Relaxed point defects in W (Im-3m)

Each is one defect in a periodic cell, named by the atoms that it adds and removes. Nearby atoms may have rearranged, and its site needn't be the most stable one. Unless it was free, the lattice is the bulk crystal's, which may come from another functional.

Tl in place of one W atom (TlW53), relaxed in r2SCAN:
54
Lattice="0 0 -9.5066 0 9.5066 0 9.5066 0 0" pbc="T T T"
W 1.628 1.628 -7.879
W 4.753 1.588 -7.918
W 7.879 1.628 -7.879
W 1.588 4.753 -7.918
W 4.753 4.753 -7.923
W 7.918 4.753 -7.918
W 1.628 7.879 -7.879
W 4.753 7.918 -7.918
W 7.879 7.879 -7.879
W 0 0 -6.342
W 3.175 0 -6.332
W 6.332 0 -6.332
W 0 3.175 -6.332
W 3.174 3.174 -6.333
W 6.333 3.174 -6.333
W 0 6.332 -6.332
W 3.174 6.333 -6.333
W 6.333 6.333 -6.333
W 1.588 1.588 -4.753
W 4.753 1.583 -4.753
W 7.918 1.588 -4.753
W 1.583 4.753 -4.753
W 4.753 4.753 -4.753
W 7.923 4.753 -4.753
W 1.588 7.918 -4.753
W 4.753 7.923 -4.753
W 7.918 7.918 -4.753
W 0 0 -3.164
W 3.175 0 -3.175
W 6.332 0 -3.175
W 0 3.175 -3.175
W 3.174 3.174 -3.174
W 6.333 3.174 -3.174
W 0 6.332 -3.175
W 3.174 6.333 -3.174
W 6.333 6.333 -3.174
W 1.628 1.628 -1.628
W 4.753 1.588 -1.588
W 7.879 1.628 -1.628
W 1.588 4.753 -1.588
W 4.753 4.753 -1.583
W 7.918 4.753 -1.588
W 1.628 7.879 -1.628
W 4.753 7.918 -1.588
W 7.879 7.879 -1.628
Tl 0 0 0
W 3.164 0 0
W 6.342 0 0
W 0 3.164 0
W 3.175 3.175 0
W 6.332 3.175 0
W 0 6.342 0
W 3.175 6.332 0
W 6.332 6.332 0
